Relaxed structures: Fe2CoGe

In Fe2CoGe, one Co atom in 8 was replaced by Mn or Ni. All runs used one cell of 32 atoms, in which the atoms and the lattice relaxed.

Mn substituting for Co in Fe2CoGe (F-43m), 1 in 8, spin-polarized, relaxed in r2SCAN:
{"group": "F-43m", "cell": {"a": 11.408}, "sites": [["Co", "4c", 0.25, 0.25, 0.25], ["Co", "24f", 0, 0, 0.2509], ["Fe", "4a", 0, 0, 0], ["Fe", "4b", 0, 0, 0.5], ["Fe", "16e", 0.123, 0.123, 0.623], ["Fe", "16e", 0.1251, 0.1251, 0.1251], ["Fe", "24g", 0.0029, 0.25, 0.75], ["Ge", "16e", 0.1229, 0.1229, 0.8771], ["Ge", "16e", 0.1258, 0.1258, 0.3742], ["Mn", "4d", 0.25, 0.25, 0.75]]}

Mn substituting for Co in Fe2CoGe (F-43m), 1 in 8, spin-polarized, relaxed in PBEsol:
{"group": "F-43m", "cell": {"a": 11.259}, "sites": [["Co", "4c", 0.25, 0.25, 0.25], ["Co", "24f", 0, 0, 0.2503], ["Fe", "4a", 0, 0, 0], ["Fe", "4b", 0, 0, 0.5], ["Fe", "16e", 0.1249, 0.1249, 0.1249], ["Fe", "16e", 0.1254, 0.1254, 0.6254], ["Fe", "24g", 0.0008, 0.25, 0.25], ["Ge", "16e", 0.1245, 0.1245, 0.3755], ["Ge", "16e", 0.1248, 0.1248, 0.8752], ["Mn", "4d", 0.25, 0.25, 0.75]]}

Ni substituting for Co in Fe2CoGe (F-43m), 1 in 8, spin-polarized, relaxed in r2SCAN:
{"group": "F-43m", "cell": {"a": 11.38}, "sites": [["Co", "4c", 0.25, 0.25, 0.25], ["Co", "24f", 0, 0, 0.2501], ["Fe", "4a", 0, 0, 0], ["Fe", "4b", 0, 0, 0.5], ["Fe", "16e", 0.1234, 0.1234, 0.6234], ["Fe", "16e", 0.1249, 0.1249, 0.1249], ["Fe", "24g", 0.0014, 0.25, 0.75], ["Ge", "16e", 0.1248, 0.1248, 0.8752], ["Ge", "16e", 0.1264, 0.1264, 0.3736], ["Ni", "4d", 0.25, 0.25, 0.75]]}

Ni substituting for Co in Fe2CoGe (F-43m), 1 in 8, spin-polarized, relaxed in PBEsol:
{"group": "F-43m", "cell": {"a": 11.278}, "sites": [["Co", "4c", 0.25, 0.25, 0.25], ["Co", "24f", 0, 0, 0.2498], ["Fe", "4a", 0, 0, 0], ["Fe", "4b", 0, 0, 0.5], ["Fe", "16e", 0.1234, 0.1234, 0.6234], ["Fe", "16e", 0.1249, 0.1249, 0.1249], ["Fe", "24g", 0.0012, 0.25, 0.75], ["Ge", "16e", 0.1246, 0.1246, 0.8754], ["Ge", "16e", 0.1256, 0.1256, 0.3744], ["Ni", "4d", 0.25, 0.25, 0.75]]}
